Relaxed point defects in La2ZnP4 (P21)

Each is one defect in a periodic cell, named by the atoms that it adds and removes. Nearby atoms may have rearranged, and its site needn't be the most stable one. Unless it was free, the lattice is the bulk crystal's, which may come from another functional.

One La vacancy (La15P32Zn8, charge -3), loosely relaxed in r2SCAN:
55
Lattice="-11.2379 0 0.1205 5.4659 0 9.9974 -5.6189 11.0862 0.0603" pbc="T T T"
P -4.564 6.657 0.122
P -10.15 1.107 0.167
P -10.15 4.429 0.188
P -10.199 6.655 0.172
P -15.812 9.966 0.227
P -10.178 9.978 0.18
La -2.885 2.772 2.34
La -8.521 8.318 2.44
La -14.14 8.307 2.509
La -5.823 0.137 2.617
La -0.017 0.087 2.592
La -5.808 5.446 2.607
La -11.239 5.436 2.723
P -2.907 5.537 3.555
P -5.705 8.306 3.632
P -8.529 11.067 3.615
P -0.228 2.771 3.711
P -8.52 5.606 3.727
P -11.319 8.328 3.683
P -5.555 2.778 3.755
P -14.135 11.001 3.779
Zn 1.499 1.527 4.878
Zn -7.238 4.016 4.982
Zn -4.154 1.377 5.091
Zn -1.623 4.16 5.073
Zn -4.254 6.886 5.059
Zn -9.854 6.988 5.134
Zn -7.145 9.703 5.087
Zn -12.752 9.648 5.161
P -5.692 5.542 6.521
P -0.086 5.574 6.463
P -2.885 8.288 6.549
P -5.693 11.083 6.481
P -8.488 2.774 6.613
P -2.888 2.783 6.632
P -8.502 8.357 6.626
P -11.284 11.071 6.58
La -0.051 2.761 7.444
La -5.68 2.769 7.525
La 2.748 0.011 7.609
La -11.305 8.318 7.628
La -5.678 8.311 7.55
La -8.471 5.549 7.73
La -2.856 0.026 7.778
La -2.879 5.537 7.792
P 4.408 1.649 9.908
P 0.961 1.116 10.038
P -1.171 1.662 9.993
P -6.83 3.888 10.045
P -1.17 3.885 9.975
P 0.964 4.431 10.025
P -1.247 7.19 10.015
P -1.247 9.425 10.026
P -6.863 7.215 10.065
P -6.862 9.45 10.086

One Zn vacancy (La16P32Zn7, charge -2), relaxed in r2SCAN:
55
Lattice="-11.2379 0 0.1205 5.4659 0 9.9974 -5.6189 11.0862 0.0603" pbc="T T T"
P -4.552 4.423 0.068
P -4.564 6.654 0.101
P -10.144 4.41 0.208
P -10.144 6.644 0.173
P -10.192 1.119 0.27
P -15.827 9.984 0.311
La -2.899 2.777 2.351
La -8.512 8.334 2.429
La -14.137 8.325 2.481
La -5.704 0.005 2.565
La -8.573 2.728 2.626
La -5.738 5.526 2.608
La -11.347 5.548 2.7
La -0.018 0.055 2.813
P -0.19 2.839 3.577
P -2.93 5.548 3.567
P -5.705 2.763 3.656
P -8.512 5.545 3.662
P -11.295 8.314 3.708
P -5.734 8.285 3.68
P -14.046 11 3.661
P -8.536 11.072 3.651
Zn -1.577 4.167 5.029
Zn -4.25 1.375 5.073
Zn -7.116 4.164 5.133
Zn -9.857 6.921 5.143
Zn -4.242 6.915 5.064
Zn -12.717 9.685 5.135
Zn -7.214 9.663 5.128
P -5.69 0.012 6.533
P -2.897 2.772 6.531
P -5.662 5.546 6.529
P -0.09 5.565 6.453
P -2.867 8.306 6.507
P -5.809 11.026 6.522
P -8.428 2.849 6.627
P -8.527 8.293 6.623
La -0.019 2.708 7.301
La 2.688 0.056 7.454
La -5.676 8.313 7.532
La -5.672 2.77 7.595
La -11.315 8.328 7.625
La -2.86 5.527 7.739
La -8.482 5.526 7.823
La -8.492 11.075 7.837
P -1.204 1.649 9.949
P 0.943 1.116 10.006
P 4.371 1.657 9.978
P -1.222 3.87 9.966
P -1.238 7.218 10.01
P -1.263 9.455 10.031
P -6.832 3.89 10.096
P -6.819 7.188 10.062
P -6.825 9.416 10.066
P -4.677 9.966 10.098

One Zn vacancy (La16P32Zn7, charge -4), relaxed in r2SCAN:
55
Lattice="-11.2379 0 0.1205 5.4659 0 9.9974 -5.6189 11.0862 0.0603" pbc="T T T"
P -4.501 4.446 0.06
P -10.072 6.656 0.14
P -4.503 6.669 0.073
P -10.167 1.097 0.237
P -10.078 4.432 0.171
P -15.797 9.964 0.269
La -2.905 2.79 2.302
La -14.138 8.312 2.413
La -8.517 8.324 2.388
La -8.562 2.734 2.525
La -11.343 5.55 2.647
La -5.731 5.538 2.578
La -11.322 11.072 2.606
La -0.025 0.046 2.746
P -0.185 2.837 3.537
P -5.709 2.76 3.645
P -8.513 5.537 3.643
P -2.924 5.549 3.559
P -14.05 10.997 3.617
P -8.527 11.078 3.645
P -11.299 8.307 3.714
P -5.73 8.295 3.677
Zn -1.559 4.164 5.021
Zn -4.246 1.374 5.074
Zn -7.139 4.157 5.127
Zn -9.854 6.913 5.142
Zn -4.233 6.925 5.064
Zn -12.745 9.687 5.136
Zn -7.195 9.682 5.14
P -5.699 0.014 6.54
P -2.888 2.771 6.536
P -5.67 5.552 6.519
P -0.091 5.56 6.461
P -2.876 8.315 6.53
P -8.528 8.298 6.626
P -5.803 11.031 6.576
P -8.428 2.851 6.667
La -0.017 2.723 7.36
La 2.7 0.05 7.549
La -5.666 2.789 7.615
La -5.68 8.306 7.583
La -11.318 8.32 7.662
La -2.855 5.536 7.787
La -8.474 5.541 7.882
La -8.494 11.067 7.888
P 0.959 1.101 10.019
P -1.238 1.673 9.977
P 4.351 1.681 9.977
P -1.263 3.894 10.012
P -1.3 7.188 10.04
P -1.32 9.42 10.047
P -6.869 3.916 10.111
P -6.879 7.155 10.095
P -6.892 9.369 10.087
P -4.646 9.955 10.088

One Zn vacancy (La16P32Zn7, charge -1, atomic moments summing to 0.6 μB), loosely relaxed in r2SCAN:
55
Lattice="-11.2379 0 0.1205 5.4659 0 9.9974 -5.6189 11.0862 0.0603" pbc="T T T"
P -4.554 4.423 0.07
P -4.563 6.654 0.104
P -10.145 4.408 0.211
P -10.142 6.642 0.177
P -10.195 1.118 0.271
P -15.827 9.984 0.32
La -2.885 2.766 2.34
La -8.503 8.33 2.42
La -14.119 8.315 2.471
La -5.718 0.004 2.555
La -8.574 2.713 2.616
La -5.736 5.53 2.61
La -11.352 5.545 2.701
La -0.015 0.062 2.821
P -0.197 2.846 3.583
P -2.936 5.548 3.574
P -5.703 2.768 3.664
P -8.517 5.545 3.668
P -11.292 8.319 3.721
P -5.732 8.297 3.695
P -14.052 10.995 3.665
P -8.547 11.074 3.655
Zn -1.589 4.167 5.03
Zn -4.252 1.376 5.073
Zn -7.121 4.164 5.127
Zn -9.856 6.921 5.144
Zn -4.238 6.92 5.063
Zn -12.718 9.688 5.134
Zn -7.231 9.661 5.124
P -0.09 5.559 6.444
P -5.686 0.009 6.53
P -2.889 2.762 6.528
P -5.65 5.537 6.511
P -2.863 8.304 6.5
P -5.806 11.024 6.492
P -8.427 2.847 6.62
P -8.524 8.29 6.624
La -0.003 2.703 7.308
La 2.687 0.066 7.464
La -5.68 8.314 7.532
La -5.68 2.781 7.599
La -11.311 8.331 7.635
La -8.485 5.528 7.839
La -2.866 5.535 7.759
La -8.502 11.078 7.857
P -1.202 1.651 9.942
P 0.944 1.118 10.005
P 4.37 1.657 9.973
P -1.223 3.871 9.965
P -1.236 7.22 10.01
P -1.262 9.457 10.031
P -6.832 3.888 10.091
P -6.815 7.188 10.055
P -6.822 9.416 10.057
P -4.675 9.967 10.09

One P vacancy (La16P31Zn8, charge +1), relaxed in r2SCAN:
55
Lattice="-11.2379 0 0.1205 5.4659 0 9.9974 -5.6189 11.0862 0.0603" pbc="T T T"
P -10.172 1.106 0.146
P -4.531 1.109 0.143
P -6.669 1.673 0.085
P -10.173 4.439 0.133
P -10.174 6.681 0.143
P -4.555 4.424 0.175
P -4.561 6.647 0.152
P -15.794 9.96 0.216
P -10.16 9.966 0.186
La -2.789 2.739 2.312
La -8.643 2.813 2.355
La -8.525 8.32 2.425
La -14.15 8.324 2.48
La -5.692 11.064 2.632
La -5.686 0.003 2.681
La -5.742 5.533 2.707
La -11.359 5.568 2.677
P -2.876 0.01 3.549
P -8.479 0.047 3.631
P -0.094 2.77 3.592
P -8.548 5.524 3.613
P -2.928 5.487 3.578
P -5.711 8.3 3.646
P -11.333 8.321 3.709
Zn 1.398 1.388 5.004
Zn -1.526 4.152 5.044
Zn -4.115 1.331 5.089
Zn -7.28 4.194 5.119
Zn -9.849 6.921 5.132
Zn -4.212 6.932 5.059
Zn -7.159 9.705 5.106
Zn -12.777 9.697 5.154
P -5.669 0.037 6.437
P -0.073 0.014 6.447
P -5.705 5.527 6.417
P -2.866 2.769 6.523
P -0.065 5.551 6.455
P -2.872 8.319 6.512
P -8.499 2.776 6.593
P -8.493 8.313 6.586
La -5.663 2.779 7.48
La -0.051 2.775 7.501
La -5.679 8.312 7.525
La -11.299 8.325 7.593
La 2.746 0.002 7.676
La -2.873 5.543 7.731
La -8.506 5.552 7.851
La -8.471 11.077 7.864
P 4.401 1.657 9.907
P -6.84 3.892 10.035
P -1.228 3.91 10.044
P -1.236 7.181 10.02
P -1.236 9.413 10.005
P -6.849 7.218 10.063
P -6.84 9.447 10.085

One P vacancy (La16P31Zn8, charge +3), loosely relaxed in r2SCAN:
55
Lattice="-11.2379 0 0.1205 5.4659 0 9.9974 -5.6189 11.0862 0.0603" pbc="T T T"
P -10.189 1.097 0.131
P -6.653 1.659 0.118
P -6.7 3.89 0.104
P -10.173 4.436 0.117
P -10.156 6.663 0.131
P -4.514 1.117 0.16
P -4.571 4.441 0.216
P -4.586 6.666 0.17
P -15.802 9.952 0.213
P -10.13 9.977 0.181
La -2.72 2.741 2.249
La -8.708 2.789 2.334
La -8.505 8.31 2.387
La -14.139 8.305 2.468
La -5.69 11.062 2.62
La -11.404 5.59 2.654
La -5.774 5.615 2.7
La -11.317 11.038 2.737
P -2.874 0.004 3.466
P -8.582 5.513 3.526
P -8.478 0.062 3.637
P -0.084 2.783 3.583
P -2.959 5.45 3.582
P -11.316 8.32 3.721
P -5.699 8.329 3.667
Zn 1.373 1.394 5.006
Zn -1.516 4.14 5.042
Zn -4.199 6.937 5.047
Zn -9.833 6.896 5.139
Zn -12.796 9.687 5.141
Zn -7.181 9.731 5.117
Zn -3.875 1.083 5.227
Zn -7.51 4.451 5.255
P -5.675 0.069 6.364
P -5.703 5.485 6.351
P -0.076 0.014 6.454
P -2.86 2.751 6.521
P -0.059 5.543 6.466
P -2.877 8.321 6.503
P -8.492 2.793 6.564
P -8.498 8.318 6.593
La -5.664 2.776 7.478
La -0.051 2.772 7.531
La -5.666 8.297 7.502
La -11.309 8.337 7.562
La 2.741 0.004 7.651
La -2.853 5.555 7.711
La -8.54 5.592 7.979
La -8.415 11.054 7.988
P 4.39 1.647 9.87
P -6.835 3.884 10.012
P -1.249 7.201 9.99
P -1.241 9.431 9.985
P -6.822 7.216 10.058
P -6.799 9.432 10.107

One P vacancy (La16P31Zn8, charge -1), loosely relaxed in r2SCAN:
55
Lattice="-11.2379 0 0.1205 5.4659 0 9.9974 -5.6189 11.0862 0.0603" pbc="T T T"
P -4.6 1.155 0.119
P -12.37 3.792 0.138
P -4.637 4.394 0.118
P -4.534 6.627 0.12
P -10.037 6.875 0.12
P -10.204 1.117 0.17
P -15.776 9.966 0.227
P -10.172 9.973 0.159
La -2.891 2.781 2.307
La -14.115 8.297 2.448
La -8.533 8.327 2.391
La -8.496 2.694 2.483
La -11.311 5.528 2.49
La -0.129 0.008 2.567
La -5.725 5.557 2.642
La -11.333 11.076 2.686
P -0.062 2.778 3.588
P -8.539 5.498 3.6
P -2.868 5.537 3.557
P -5.723 2.765 3.665
P -11.329 8.276 3.717
P -5.687 8.324 3.666
P -14.147 11.055 3.72
P -8.532 11.08 3.667
Zn 1.371 1.383 5.025
Zn -1.486 4.178 5.024
Zn -4.234 1.408 5.078
Zn -7.161 4.159 5.117
Zn -9.859 6.858 5.119
Zn -4.214 6.925 5.06
Zn -7.154 9.679 5.11
Zn -12.754 9.68 5.158
P -5.695 0.009 6.515
P -0.076 0.011 6.452
P -2.883 2.798 6.546
P -5.683 5.531 6.521
P -0.061 5.544 6.506
P -2.857 8.32 6.52
P -8.497 2.772 6.607
P -8.493 8.29 6.585
La -0.069 2.779 7.511
La -5.703 2.751 7.597
La -11.271 8.306 7.599
La -5.653 8.314 7.563
La -2.868 0.009 7.747
La 2.746 0.001 7.711
La -2.868 5.601 7.753
La -8.444 5.516 7.903
P 4.328 1.616 9.939
P -1.276 1.678 10.021
P -1.366 3.924 10.041
P -1.2 7.184 9.996
P -1.221 9.414 10.004
P -6.709 7.255 10.054
P -6.863 9.51 10.071

One P vacancy (La16P31Zn8, charge -3), loosely relaxed in r2SCAN:
55
Lattice="-11.2379 0 0.1205 5.4659 0 9.9974 -5.6189 11.0862 0.0603" pbc="T T T"
P -4.542 1.329 0.088
P -12.256 3.833 0.136
P -4.63 4.495 0.112
P -4.549 6.752 0.095
P -6.857 9.431 0.089
P -10.161 1.058 0.179
P -15.737 9.903 0.203
La -2.902 2.801 2.257
La -8.468 2.683 2.441
La -14.121 8.318 2.396
La -11.327 5.576 2.502
La -8.483 8.294 2.466
La -11.281 11.033 2.486
La -5.734 5.579 2.613
La -5.742 11.073 2.597
P -2.867 5.534 3.548
P -2.917 0.006 3.573
P -5.723 2.747 3.642
P -0.048 2.786 3.556
P -8.55 5.476 3.614
P -11.318 8.287 3.701
P -5.673 8.325 3.708
P -14.108 11.071 3.681
Zn 1.398 1.376 5.019
Zn -1.49 4.156 5.02
Zn -4.251 1.367 5.066
Zn -7.155 4.144 5.113
Zn -9.886 6.878 5.137
Zn -4.196 6.923 5.063
Zn -7.176 9.716 5.121
Zn -12.733 9.704 5.151
P -0.077 0.011 6.456
P -5.678 5.517 6.536
P -0.082 5.554 6.502
P -2.858 8.321 6.531
P -5.695 0 6.557
P -8.494 2.768 6.62
P -2.883 2.786 6.555
P -8.529 8.306 6.591
La -0.05 2.782 7.534
La -5.704 8.299 7.546
La -5.699 2.735 7.58
La -11.305 8.333 7.694
La -2.859 5.617 7.769
La -8.466 5.538 7.93
La -2.924 11.046 7.914
La -8.467 11.072 7.901
P 4.378 1.639 9.941
P -1.192 1.757 10.019
P -1.375 4.028 10.033
P -4.539 7.115 10.072
P -6.919 7.207 10.058
P -1.367 7.238 10.064
P -4.489 9.334 10.083
P -6.939 9.393 10.078

One P vacancy (La16P31Zn8, charge +2, atomic moments summing to 0.3 μB), relaxed in r2SCAN:
55
Lattice="-11.2379 0 0.1205 5.4659 0 9.9974 -5.6189 11.0862 0.0603" pbc="T T T"
P -10.179 1.103 0.142
P -4.525 1.116 0.141
P -6.664 1.666 0.088
P -10.174 4.436 0.125
P -10.165 6.668 0.137
P -4.565 4.43 0.186
P -4.572 6.655 0.162
P -15.796 9.958 0.216
P -10.146 9.974 0.183
La -2.769 2.747 2.292
La -8.675 2.808 2.344
La -8.526 8.317 2.401
La -14.153 8.323 2.475
La -5.68 11.062 2.628
La -11.374 5.571 2.666
La -5.747 5.554 2.698
La -11.308 11.073 2.732
P -2.867 0.002 3.503
P -8.476 0.054 3.635
P -0.093 2.772 3.589
P -8.562 5.53 3.566
P -2.934 5.48 3.583
P -11.33 8.32 3.712
P -5.715 8.305 3.65
Zn 1.388 1.393 5.003
Zn -1.521 4.146 5.042
Zn -9.842 6.916 5.134
Zn -4.212 6.936 5.051
Zn -12.78 9.695 5.146
Zn -7.168 9.709 5.11
Zn -3.975 1.172 5.174
Zn -7.413 4.35 5.202
P -5.67 0.047 6.413
P -0.077 0.015 6.445
P -5.708 5.511 6.393
P -2.864 2.754 6.518
P -0.061 5.548 6.456
P -2.873 8.319 6.504
P -8.495 2.787 6.576
P -8.494 8.315 6.592
La -5.666 2.777 7.483
La -0.053 2.772 7.508
La -5.672 8.311 7.517
La -11.302 8.327 7.579
La 2.742 0.002 7.665
La -2.862 5.546 7.718
La -8.528 5.579 7.923
La -8.44 11.056 7.933
P 4.395 1.653 9.895
P -6.839 3.888 10.028
P -1.24 7.193 10.003
P -1.235 9.423 9.997
P -1.233 3.898 10.058
P -6.835 7.218 10.066
P -6.82 9.44 10.097

One interstitial La atom (La17P32Zn8, charge +3), relaxed in r2SCAN:
57
Lattice="-11.2379 0 0.1205 5.4659 0 9.9974 -5.6189 11.0862 0.0603" pbc="T T T"
P -4.49 1.175 0.09
P -4.491 4.524 0.083
P -4.55 6.736 0.067
P -10.097 6.811 0.133
P -10.121 10.033 0.163
La -8.502 2.884 1.838
La -2.919 2.866 2.283
La -14.076 8.286 2.32
La -0.139 0.084 2.447
La -8.522 8.382 2.435
La -5.68 0.061 2.585
La -5.704 5.599 2.566
La -11.297 5.6 2.657
P -0.199 2.849 3.367
P -14.098 10.953 3.408
P -2.897 0.077 3.532
P -2.897 5.574 3.525
P -5.905 2.823 3.74
P -8.499 5.415 3.698
P -11.267 8.36 3.679
P -5.657 8.373 3.66
La -9.006 2.247 4.807
Zn -4.237 1.461 5.024
Zn -1.507 4.202 4.972
Zn -4.177 6.885 5.041
Zn -4.169 9.843 4.978
Zn -9.798 6.937 5.097
Zn -12.627 9.755 5.093
Zn -7.19 9.811 5.054
Zn -6.907 4.465 5.206
P 0.088 0.135 6.269
P -2.813 2.817 6.436
P -0.034 5.602 6.383
P -2.833 8.42 6.443
P -5.721 0.114 6.467
P -8.445 8.4 6.514
P -5.567 5.692 6.623
P -8.35 2.974 7.262
La -0.013 2.848 7.43
La -11.245 8.383 7.533
La -5.63 8.434 7.541
La -5.531 2.875 7.58
La -2.848 0.049 7.668
La -2.79 5.615 7.69
La 2.838 0.067 7.848
La -8.429 5.711 7.898
P -1.142 1.708 9.861
P 4.438 1.772 9.918
P -1.134 3.952 9.874
P -1.219 7.247 9.967
P -6.768 7.318 10.027
P -6.801 9.538 10.028
P -1.198 9.467 9.98
P -4.692 1.118 10.055
P -6.797 4.006 10.064
P -4.673 4.604 10.084
P -10.294 9.99 10.14

One interstitial Zn atom (La16P32Zn9, charge +2), relaxed in r2SCAN:
57
Lattice="-11.2379 0 0.1205 5.4659 0 9.9974 -5.6189 11.0862 0.0603" pbc="T T T"
P -10.175 1.104 0.12
P -4.55 1.11 0.076
P -10.161 4.432 0.126
P -4.55 4.426 0.072
P -10.162 6.665 0.115
P -4.554 6.657 0.068
P -10.168 9.968 0.13
P -15.796 9.962 0.18
La -8.503 2.736 2.314
La -2.934 2.782 2.304
La -14.167 8.33 2.438
La -8.542 8.348 2.364
La -5.714 5.547 2.582
La -11.391 5.585 2.589
La -5.721 11.066 2.584
La -11.33 11.078 2.666
P -2.918 5.538 3.53
P -2.89 0.006 3.553
P -5.708 2.766 3.61
P -0.072 2.783 3.594
P -8.537 5.52 3.624
P -5.733 8.306 3.633
P -14.138 11.074 3.649
P -11.338 8.314 3.675
Zn 1.395 1.253 4.986
Zn -4.232 1.377 5.032
Zn -1.656 4.15 5.005
Zn -4.232 6.929 5.03
Zn -9.876 4.159 5.094
Zn -7.02 4.154 5.067
Zn -9.845 7.053 5.076
Zn -12.779 9.697 5.126
Zn -7.157 9.696 5.069
P -0.073 0.004 6.431
P -0.048 5.532 6.384
P -5.713 0.02 6.467
P -8.501 2.79 6.533
P -2.88 2.765 6.515
P -5.684 5.556 6.492
P -2.861 8.302 6.486
P -8.487 8.315 6.572
La -0.087 2.728 7.497
La -5.658 2.77 7.513
La -5.661 8.322 7.496
La -11.287 8.335 7.564
La -2.884 5.537 7.728
La -2.878 11.056 7.731
La -8.45 5.579 7.842
La -8.502 11.071 7.769
P 4.392 1.658 9.908
P -1.227 1.648 9.982
P -6.836 3.889 10.036
P -1.226 3.882 9.982
P -6.836 7.214 10.022
P -1.229 7.192 9.955
P -6.848 9.441 10.034
P -1.235 9.422 9.975

One interstitial Zn atom (La16P32Zn9, charge -2), relaxed in r2SCAN:
57
Lattice="-11.2379 0 0.1205 5.4659 0 9.9974 -5.6189 11.0862 0.0603" pbc="T T T"
P -4.493 1.074 0.08
P -4.624 4.562 0.064
P -4.508 6.824 0.06
P -10.107 9.968 0.131
La -8.418 2.708 2.147
La -2.958 2.782 2.183
La -14.093 8.378 2.275
La -8.549 8.365 2.269
La -11.403 5.546 2.545
La -5.719 5.593 2.549
La -5.688 11.081 2.472
La -11.31 11.07 2.669
P -2.847 0.018 3.535
P -2.917 5.553 3.521
P -5.685 2.783 3.604
P -0.08 2.769 3.568
P -8.553 5.495 3.618
P -5.721 8.334 3.573
P -14.151 11.079 3.636
P -11.329 8.289 3.683
Zn 1.363 1.23 5.007
Zn -4.193 1.403 5.012
Zn -1.66 4.137 5.002
Zn -4.253 6.992 5.039
Zn -9.913 4.114 5.114
Zn -7.028 4.155 5.066
Zn -9.826 7.036 5.071
Zn -12.824 9.688 5.125
Zn -7.103 9.687 5.059
P -5.732 0.022 6.423
P -0.046 5.521 6.417
P -0.077 -0.001 6.48
P -2.873 2.788 6.536
P -5.693 5.572 6.503
P -2.89 8.317 6.54
P -8.532 2.781 6.575
P -8.469 8.29 6.574
La -5.655 2.746 7.535
La -11.27 8.365 7.593
La -0.152 2.704 7.719
La -5.712 8.338 7.695
La -8.524 11.061 7.743
La -2.876 5.569 7.791
La -2.886 11.063 7.824
La -8.446 5.542 7.905
P 4.392 1.579 9.916
P -4.55 1.091 10.038
P -6.824 3.805 10.027
P -1.284 4.183 10.007
P -1.226 7.266 9.957
P -1.248 9.498 9.986
P -1.386 1.089 10.055
P -4.645 4.255 10.099
P -4.742 6.537 10.103
P -6.854 6.98 10.05
P -10.192 9.969 10.105
P -7.009 9.952 10.114

One interstitial Zn atom (La16P32Zn9, charge -4), loosely relaxed in r2SCAN:
57
Lattice="-11.2379 0 0.1205 5.4659 0 9.9974 -5.6189 11.0862 0.0603" pbc="T T T"
P -6.732 1.096 0.08
P -4.218 1.074 0.06
P -1.096 1.173 0.056
P -10.184 1.61 0.141
P -4.389 4.378 0.063
P -9.982 4.519 0.138
P -6.794 4.459 0.09
P -6.775 6.64 0.079
P -4.349 6.579 0.073
P -10.026 6.73 0.141
P -12.33 10.012 0.137
P -9.852 10.023 0.118
P -6.71 9.955 0.109
P -12.392 4.47 0.153
P -12.39 6.669 0.157
P -15.798 9.522 0.183
Zn -8.742 0.022 1.094
La -2.825 2.814 2.19
La -8.429 8.326 2.246
La -8.46 2.932 2.313
La -14.069 8.202 2.354
La -5.596 0.025 2.593
La -0.113 0.026 2.601
La -5.64 5.558 2.612
La -11.257 5.572 2.68
P -8.486 0.024 3.54
P -2.864 0.013 3.633
P -5.669 2.79 3.645
P -0.064 2.803 3.575
P -2.856 5.535 3.632
P -5.691 8.327 3.642
P -8.469 5.586 3.676
P -11.273 8.329 3.686
Zn 1.349 1.468 5.016
Zn -4.22 1.445 5.101
Zn -1.498 4.119 5.076
Zn -7.116 4.161 5.118
Zn -4.243 6.985 5.089
Zn -12.694 9.643 5.145
Zn -9.831 6.992 5.156
Zn -7.147 9.679 5.153
P -5.722 0.019 6.517
P -0.064 0.014 6.477
P -0.074 5.535 6.482
P -5.7 5.584 6.536
P -2.897 8.362 6.546
P -8.516 2.793 6.612
P -2.888 2.783 6.616
P -8.51 8.347 6.682
La 2.754 0.024 7.659
La -5.719 2.826 7.72
La -0.089 2.757 7.717
La -2.906 5.554 7.738
La -0.107 8.252 7.664
La -2.979 0.003 7.807
La -8.531 5.552 7.808
La -5.699 8.33 7.755

One interstitial P atom (La16P33Zn8, charge +1), loosely relaxed in r2SCAN:
57
Lattice="-11.2379 0 0.1205 5.4659 0 9.9974 -5.6189 11.0862 0.0603" pbc="T T T"
P -10.157 0.976 0.14
P -4.493 1.127 0.12
P -10.184 4.409 0.13
P -4.327 4.402 0.112
P -4.5 6.627 0.14
P -10.153 6.659 0.178
P -10.165 9.974 0.175
P -15.866 9.832 0.307
La -8.499 2.757 2.418
La -2.912 2.769 2.402
La -8.524 8.311 2.439
La -2.933 8.32 2.399
La -5.697 5.526 2.642
La -11.346 5.576 2.725
La -11.346 11.078 2.678
La -5.731 11.063 2.657
P -8.523 0.003 3.649
P -0.14 2.768 3.639
P -8.522 5.532 3.628
P -2.908 0.018 3.651
P -5.687 2.753 3.744
P -2.892 5.513 3.677
P -11.332 8.312 3.741
P -5.729 8.299 3.697
Zn 1.36 1.365 5.011
Zn -4.316 1.274 5.114
Zn -7.169 4.184 5.097
Zn -1.441 4.213 5.08
Zn -9.827 6.937 5.138
Zn -4.261 6.931 5.091
Zn -7.163 9.7 5.137
Zn -12.765 9.705 5.166
P -0.102 0.032 6.476
P -8.536 2.782 6.538
P -5.691 5.551 6.535
P -0.03 5.569 6.474
P -2.886 8.369 6.509
P -8.498 8.324 6.613
P -11.341 11.064 6.624
P -2.891 2.797 6.794
La -5.813 2.729 7.472
La 0.031 2.787 7.546
La -5.683 8.33 7.546
La -2.777 5.695 7.68
La -11.278 8.317 7.65
La -8.46 5.56 7.822
La -2.895 11.064 7.764
La -8.522 11.014 7.917
P -3.331 3.152 9.092
P 4.409 1.626 9.942
P -6.862 3.873 10.049
P -1.113 3.95 10.01
P -1.225 7.051 10.033
P -1.177 1.707 10.054
P -6.832 7.2 10.088
P -1.275 9.293 10.055
P -6.85 9.44 10.102

One interstitial P atom (La16P33Zn8, charge +3), relaxed in r2SCAN:
57
Lattice="-11.2379 0 0.1205 5.4659 0 9.9974 -5.6189 11.0862 0.0603" pbc="T T T"
P -10.212 1.079 0.126
P -4.489 1.106 0.08
P -4.555 6.679 0.071
P -10.2 4.449 0.207
P -10.184 6.669 0.216
P -15.816 9.947 0.213
P -10.157 9.959 0.176
La -8.43 2.659 2.055
La -2.966 2.822 2.34
La -14.164 8.311 2.449
La -8.571 8.368 2.437
La -5.724 5.55 2.539
La -5.728 11.055 2.594
La -11.396 5.58 2.716
La -11.295 11.074 2.693
P -2.953 5.554 3.55
P -2.856 0.051 3.599
P -5.678 2.767 3.569
P -14.116 11.044 3.589
P -11.338 8.323 3.707
P -5.783 8.278 3.661
P -0.043 2.8 3.923
P -8.577 5.439 3.919
P -9.292 3.469 4.545
Zn 1.461 0.908 5.06
Zn -4.238 1.4 5.074
Zn -6.744 4.163 5.107
Zn -1.701 4.285 5.112
Zn -4.254 6.937 5.071
Zn -7.156 9.693 5.113
Zn -9.942 7.04 5.181
Zn -12.782 9.706 5.154
P -0.129 5.609 6.448
P -5.734 0.056 6.49
P -8.503 2.835 6.498
P -2.888 8.337 6.511
P -2.916 2.793 6.556
P -5.644 5.57 6.6
P -8.508 8.343 6.6
P -5.71 11.058 6.581
La -0.071 2.785 7.363
La -5.638 2.78 7.601
La -5.672 8.318 7.566
La -11.322 8.362 7.614
La -8.491 5.615 7.787
La -2.865 5.588 7.817
La -2.868 11.023 7.823
La -8.513 11.082 7.799
P -1.135 1.646 9.878
P -1.154 3.876 9.907
P 4.368 1.672 9.974
P 0.965 4.445 10.044
P -1.24 7.196 10.013
P -1.255 9.419 10.045
P -6.87 3.911 10.103
P -6.856 7.211 10.09
P -6.846 9.446 10.084

One interstitial P atom (La16P33Zn8, charge -1), loosely relaxed in r2SCAN:
57
Lattice="-11.2379 0 0.1205 5.4659 0 9.9974 -5.6189 11.0862 0.0603" pbc="T T T"
P -4.528 1.15 0.112
P -4.377 4.37 0.065
P -4.524 6.611 0.085
P -10.204 6.751 0.23
P -15.837 9.822 0.232
P -10.181 9.994 0.181
P -10.397 4.56 0.606
La -8.521 2.788 2.442
La -2.903 2.777 2.388
La -8.522 8.312 2.392
La -14.186 8.324 2.484
La -5.724 0.008 2.627
La -5.7 5.51 2.588
La -5.69 11.069 2.55
La -11.371 5.618 2.933
P -0.091 2.727 3.596
P -8.494 11.044 3.609
P -5.699 2.753 3.693
P -2.933 5.524 3.651
P -8.484 5.553 3.675
P -5.715 8.29 3.657
P -14.141 11.059 3.71
P -11.307 8.364 3.777
Zn -4.202 1.312 5.04
Zn 1.377 1.337 5.012
Zn -1.518 4.075 5.044
Zn -7.127 4.154 5.117
Zn -4.266 6.928 5.09
Zn -7.11 9.695 5.104
Zn -9.762 6.986 5.159
Zn -12.777 9.696 5.181
P -2.824 2.687 6.445
P -0.037 5.53 6.401
P -8.489 2.748 6.582
P -5.678 5.541 6.559
P -8.452 8.321 6.627
P -2.873 8.315 6.553
P -11.3 11.068 6.578
P -5.672 11.07 6.555
La -5.643 2.725 7.484
La -0.015 2.754 7.508
La -11.279 8.278 7.617
La -5.65 8.301 7.594
La -2.811 5.494 7.667
La -8.457 5.522 7.806
La -8.489 11.045 7.844
La -2.845 11.071 7.777
P -3.627 3.361 9.56
P 4.457 1.665 9.921
P -1.218 1.7 10.037
P -1.16 3.954 10.018
P -1.247 6.997 9.974
P -1.233 9.267 10.014
P -4.592 1.161 10.072
P -6.987 3.884 10.095
P -6.881 7.251 10.128
P -6.87 9.488 10.1
